Relaxed crystal structures

RbYTe2 (R-3m), relaxed in HSE06:
{"group": "R-3m", "cell": {"a": 4.52, "c": 25.482}, "sites": [["Rb", "3a", 0, 0, 0], ["Y", "3b", 0, 0, 0.5], ["Te", "6c", 0, 0, 0.233]]}

Rb2Pt (Fm-3m), relaxed in HSE06:
{"group": "Fm-3m", "cell": {"a": 7.965}, "sites": [["Pt", "4a", 0, 0, 0], ["Rb", "8c", 0.25, 0.25, 0.25]]}

RbAu2NbTe4 (P2), relaxed in HSE06:
{"group": "P2", "cell": {"a": 6.237, "b": 6.24, "c": 8.361, "beta": 112.47}, "sites": [["Nb", "1a", 0, 0, 0], ["Au", "1a", 0, 0.4962, 0], ["Au", "1c", 0.5, -0.0014, 0], ["Rb", "1b", 0, 0.2542, 0.5], ["Te", "2e", 0.3457, 0.2375, 0.2107], ["Te", "2e", 0.8696, 0.7626, 0.2087]]}

RbPtTl3Pb (Pmm2), relaxed in HSE06:
{"group": "Pmm2", "cell": {"a": 4.654, "b": 4.74, "c": 9.741}, "sites": [["Pt", "1a", 0, 0, 0], ["Tl", "1b", 0, 0.5, 0.195], ["Tl", "1b", 0, 0.5, 0.8537], ["Tl", "1c", 0.5, 0, 0.8087], ["Pb", "1c", 0.5, 0, 0.1557], ["Rb", "1d", 0.5, 0.5, 0.5009]]}

RbAu2NbTe4 (P2), no spin, relaxed in HSE06:
{"group": "P2", "cell": {"a": 6.127, "b": 6.315, "c": 8.171, "beta": 109.05}, "sites": [["Au", "1a", 0, 0, 0], ["Au", "1a", 0, 0.5425, 0], ["Nb", "1c", 0.5, 0.0124, 0], ["Rb", "1b", 0, 0.2494, 0.5], ["Te", "2e", 0.3513, 0.2634, 0.1972], ["Te", "2e", 0.8075, 0.7646, 0.2143]]}

RbCu2TaTe4 (P2), relaxed in HSE06:
{"group": "P2", "cell": {"a": 6.039, "b": 6.041, "c": 8.335, "beta": 110.61}, "sites": [["Ta", "1a", 0, 0, 0], ["Cu", "1a", 0, 0.4997, 0], ["Cu", "1c", 0.5, -0.0005, 0], ["Rb", "1b", 0, 0.2431, 0.5], ["Te", "2e", 0.344, 0.2504, 0.1958], ["Te", "2e", 0.8456, 0.7522, 0.1958]]}

RbPtIn3Pb (Pmm2), relaxed in HSE06:
{"group": "Pmm2", "cell": {"a": 4.543, "b": 4.564, "c": 9.854}, "sites": [["Pt", "1a", 0, 0, 0], ["In", "1b", 0, 0.5, 0.1491], ["In", "1b", 0, 0.5, 0.8287], ["In", "1c", 0.5, 0, 0.8536], ["Pb", "1c", 0.5, 0, 0.1921], ["Rb", "1d", 0.5, 0.5, 0.5073]]}
